Relaxed structures: In0.5Ga0.5Sb/InAs0.375Sb0.625 on InAs0.375Sb0.625(110)

Each layer is strained to the substrate's lattice, and an alloy is one quasirandom cell.

Bulk In0.5Ga0.5Sb, strained in its (110) plane (8 Ga, 8 In and 16 Sb atoms), relaxed in r2SCAN+rVV10:
32
Lattice="8.9972 0 0 0 12.724 0 0 0 8.8945" pbc="T T T"
Sb 6.746 4.661 1.007
Sb 2.351 11.139 1.013
Sb 2.246 4.777 1.114
In 4.535 6.4 1.077
In 8.956 6.405 1.071
Sb 6.648 11.038 1.114
Ga 4.534 12.659 1.077
In 8.965 12.671 1.078
Sb 4.5 1.382 3.333
Sb 8.89 8.064 3.333
Sb 0.003 1.49 3.44
In 2.289 3.127 3.377
In 6.712 3.122 3.371
Sb 4.604 7.956 3.434
In 2.282 9.581 3.368
Ga 6.712 9.583 3.37
Sb 2.356 4.893 5.562
Ga 4.537 6.414 5.598
In 8.963 6.407 5.596
Sb 6.745 11.139 5.562
Ga 4.529 12.667 5.59
Ga 8.963 12.676 5.595
Sb 6.644 4.777 5.661
Sb 2.247 11.239 5.656
Sb 8.897 1.598 7.68
In 2.284 3.128 7.746
Ga 6.71 3.121 7.744
Sb 4.501 8.064 7.686
Ga 2.284 9.601 7.747
Sb 4.598 1.489 7.78
Sb 0.003 8.173 7.781
Ga 6.717 9.591 7.752

A superlattice of the two layers (12 As, 16 Ga, 48 In and 52 Sb atoms), relaxed in r2SCAN:
128
Lattice="8.9972 0 0 0 12.724 0 0 0 35.7843" pbc="T T T"
Sb 6.748 4.747 1.082
Sb 2.247 4.796 1.109
In 8.977 6.438 1.13
Sb 2.346 11.177 1.057
Ga 4.513 12.701 1.131
In 8.982 12.713 1.139
In 4.515 6.432 1.17
Sb 6.651 11.111 1.207
Sb 4.502 1.426 3.38
In 2.29 3.159 3.388
In 6.709 3.167 3.411
Sb 8.889 8.13 3.361
In 2.28 9.627 3.412
Ga 6.709 9.647 3.442
Sb 8.996 1.542 3.489
Sb 4.602 8.02 3.493
Ga 8.963 0.003 5.646
Sb 2.355 4.94 5.574
Ga 4.535 6.464 5.643
In 8.963 6.455 5.614
Sb 6.745 11.19 5.628
Ga 4.527 12.714 5.635
Sb 6.642 4.827 5.699
Sb 2.246 11.288 5.698
Sb 8.898 1.652 7.727
Sb 4.498 8.106 7.736
Sb 4.592 1.548 7.811
In 2.28 3.189 7.777
Ga 6.71 3.171 7.781
Sb 0.004 8.209 7.81
Ga 2.282 9.646 7.787
Ga 6.719 9.63 7.8
Sb 6.746 4.7 9.947
Sb 2.35 11.189 9.946
In 8.97 0.003 10.022
In 4.532 6.434 10.015
In 8.957 6.443 9.998
Sb 6.65 11.098 10.037
Ga 4.531 12.71 9.993
Sb 2.244 4.81 10.068
Sb 8.887 8.126 12.242
Sb 4.501 1.417 12.255
In 2.29 3.165 12.349
In 6.712 3.161 12.313
In 2.281 9.63 12.3
Ga 6.71 9.641 12.283
Sb 0.002 1.526 12.398
Sb 4.605 8.013 12.354
Sb 2.352 4.97 14.513
Ga 4.538 6.486 14.521
In 8.963 6.476 14.498
Sb 6.747 11.16 14.493
Ga 4.524 12.698 14.506
Sb 6.65 4.851 14.577
Sb 2.247 11.263 14.609
Ga 8.968 12.71 14.558
Sb 4.578 1.622 16.607
Sb 8.908 1.667 16.62
Ga 6.72 3.183 16.645
In 2.265 3.245 16.733
Sb 0.019 8.145 16.745
Sb 4.486 8.074 16.65
Ga 2.269 9.624 16.707
Ga 6.734 9.593 16.672
In 4.403 6.248 18.832
Sb 6.745 4.637 18.851
In 0.093 6.25 18.858
Sb 2.253 11.145 18.891
Sb 6.742 11.109 18.852
In 4.513 0.088 18.985
In 8.981 0.092 18.967
As 2.248 4.686 18.955
Sb 4.459 7.835 21.138
In 6.75 9.425 21.092
As 0.031 1.603 21.157
As 4.468 1.613 21.163
In 6.75 3.047 21.213
In 2.247 3.145 21.164
Sb 0.039 7.83 21.165
In 2.247 9.559 21.22
As 6.747 4.67 23.329
As 2.25 11.149 23.329
Sb 6.747 11.132 23.311
In 0.098 12.708 23.269
In 4.401 12.71 23.274
As 2.249 4.668 23.368
In 0.003 6.127 23.377
In 4.495 6.13 23.355
In 6.746 3.185 25.509
In 2.251 9.608 25.501
Sb 0.029 1.579 25.591
Sb 4.47 1.574 25.607
In 2.252 3.271 25.629
Sb 0.036 7.864 25.596
Sb 4.463 7.86 25.582
In 6.747 9.501 25.611
As 2.252 4.667 27.896
Sb 6.748 4.685 27.891
In 0.115 6.237 27.888
In 4.386 6.239 27.881
Sb 2.25 11.135 27.896
Sb 6.748 11.129 27.915
In 0.001 0.085 27.976
In 4.498 0.085 28.002
As 0.031 1.619 30.141
In 2.252 3.135 30.107
In 6.751 9.428 30.142
As 4.47 1.618 30.176
In 6.749 3.048 30.207
Sb 0.044 7.833 30.177
Sb 4.459 7.838 30.171
In 2.251 9.556 30.225
In 0.099 0 32.248
In 4.405 0.006 32.298
As 2.257 4.637 32.323
As 6.744 4.645 32.345
As 2.254 11.175 32.309
Sb 6.749 11.164 32.334
In 0.006 6.105 32.385
In 4.497 6.105 32.373
In 6.73 3.164 34.531
In 2.269 9.627 34.473
Sb 0.019 1.562 34.588
In 2.272 3.215 34.565
Sb 0.024 7.926 34.55
Sb 4.478 7.889 34.561
In 6.733 9.541 34.627
Sb 4.487 1.49 34.711
